Tetragonal ScZrTi2Sb2 from first principles

ScZrTi2Sb2 was modelled from ScHfTi2Sb2 (I4mm; itself a constructed crystal) by replacing Hf by Zr.

Method
The geometry is from r2SCAN (our DFT code, 500 eV cutoff) under symmetry constraints. Values from the hybrid HSE06 (our DFT code) and PBEsol (our DFT code) follow a separate relaxation.

Computing times, on virtual CPUs of a shared AMD EPYC server
Method | k-points | One run
r2SCAN (our DFT code) | 10×10×10 | 1.7 min on 1 CPU
r2SCAN (VASP) | 10×10×10 | not given
PBEsol (our DFT code) | 10×10×10 | 58 s on 1 CPU
LAK (VASP) | 10×10×10 | not given
TM (VASP) | 10×10×10 | not given
HSE06 (our DFT code) | 8×8×8 | 62 s on 8 CPUs
PBEsol+DMFT (w2dynamics) | 10×10×10 | not given
One run is the wall time to compute the 6-atom cell from scratch, at fixed geometry with those k-points, plus any analysis of its bands, orbitals and charges, which differs between methods. DMFT's k-points and times are for primitive cells, which can have fewer atoms, and one run covers its bands and all the iterations of its loop.

HSE06 tends to make a metal's bands too wide and its moments too large, so a GGA is often nearer to measurement. The density of states is a broadened average over interpolated bands, and can be 20% or more from the value at the Fermi level itself.

Properties
Formation energy (eV/atom): r2SCAN gives −0.768, HSE06 gives −0.782, PBEsol gives −0.732
Volume per atom (Å³): r2SCAN gives 20.72, HSE06 gives 20.47, PBEsol gives 20.08
Bulk modulus (GPa): HSE06 gives 114, PBEsol gives 113
Density of states at E_F (states/eV per atom): r2SCAN gives 0.77, HSE06 gives 0.57, PBEsol gives 0.82
Shear modulus (GPa): HSE06 gives 61, PBEsol gives 56
Debye temperature from elasticity (K): HSE06 gives 373, PBEsol gives 358

It has no band gap in r2SCAN, and the states at the Fermi level are mainly Ti d. It has none in HSE06 either. Dynamical mean-field theory (PBEsol+DMFT in w2dynamics; U = 3.7 eV and J = 0.57 eV on Ti d; a static U of 2 eV on Sb p) describes the paramagnet at 600 K. Such results depend on U and J, and some true Mott insulators stay metals. The paramagnet is a Fermi liquid. It has a mass enhancement of 1.3 and no large unscreened d moment.

Stability
At 0 K, r2SCAN finds no imaginary vibration at the zone centre.

Structure
The crystal is tetragonal (I4mm). Its primitive cell in JSON:
{"lattice_angstrom": [[0.0, -3.9996, 0.0], [3.9996, 0.0, 0.0], [1.9998, -1.9998, 7.7709]], "species": ["Sc", "Ti", "Ti", "Sb", "Sb", "Zr"], "fractional": [[0.0002, 0.0002, 0.9995], [0.3219, 0.8219, 0.3562], [0.8219, 0.3219, 0.3562], [0.454, 0.454, 0.092], [0.1909, 0.1909, 0.6183], [0.6454, 0.6454, 0.7091]]}